Relaxed point defects in In2MgGeN4 (Pmn21)

Each is one defect in a periodic cell, named by the atoms that it adds and removes. Nearby atoms may have rearranged, and its site needn't be the most stable one. Unless it was free, the lattice is the bulk crystal's, which may come from another functional.

One Ge vacancy (Ge7In16Mg8N32), relaxed in r2SCAN:
63
Lattice="6.8285 5.8279 -5.4625 6.8285 -5.8279 -5.4625 -6.8285 -5.8279 -5.4625" pbc="T T T"
N 4.982 -3.977 -14.22
N 8.677 -4.019 -14.145
Mg 6.81 -4.901 -13.634
N 3.287 -4.782 -11.776
N 6.806 -5.024 -11.55
N 5.278 -1.798 -11.649
N 1.588 -1.782 -11.493
N 8.403 -1.836 -11.48
N 1.432 -7.608 -11.216
In 1.449 -3.93 -10.988
In 5.072 -3.858 -10.969
Mg 3.442 -0.885 -10.992
Mg 3.458 -6.654 -10.913
In 8.552 -3.916 -10.912
Ge 6.818 -0.985 -10.944
Mg 10.227 -0.914 -10.907
In 1.675 -9.822 -10.824
N 0.471 -6.866 -10.676
N 0.24 -6.9 -9.351
N 6.776 -0.958 -9.055
N -0.004 -0.94 -9.064
N 3.437 -6.565 -8.864
N 3.435 -0.711 -8.905
N -1.82 -3.973 -8.778
N 1.822 -3.967 -8.797
N 4.971 -3.957 -8.81
N 10.191 -0.728 -8.792
N 4.997 1.894 -8.781
N 8.652 1.894 -8.807
N 8.653 -3.901 -8.72
In -1.708 -7.686 -8.406
Mg 6.817 0.984 -8.41
Mg 0.017 -4.889 -8.262
In 1.824 -7.772 -8.157
Mg 6.805 -4.868 -8.232
Ge -3.415 -4.764 -8.185
Ge 3.403 -4.81 -8.214
In -1.723 -1.877 -8.238
In 1.739 -1.862 -8.248
Ge 3.454 0.993 -8.166
Ge 10.207 1.042 -8.177
In 5.067 -1.887 -8.087
In 8.473 -1.828 -8.124
N 3.376 -4.905 -6.357
N -3.429 -4.77 -6.321
N 3.504 1.052 -6.301
N 0.002 -5.064 -6.151
N 6.821 -5.039 -6.136
N -1.613 -1.797 -6.055
N 1.522 -1.794 -6.072
N 4.981 -1.917 -6.007
N 5.233 4.024 -5.999
In -1.689 -3.883 -5.501
In 1.719 -3.876 -5.542
In 5.089 -3.92 -5.509
Ge -0.031 -0.956 -5.463
Mg 3.365 -0.872 -5.497
In 5.359 1.85 -5.521
Ge 6.821 4.87 -5.466
N 0.001 -0.947 -3.598
N 3.404 -0.677 -3.396
In -1.7 -1.854 -2.694
In 1.72 -1.849 -2.729
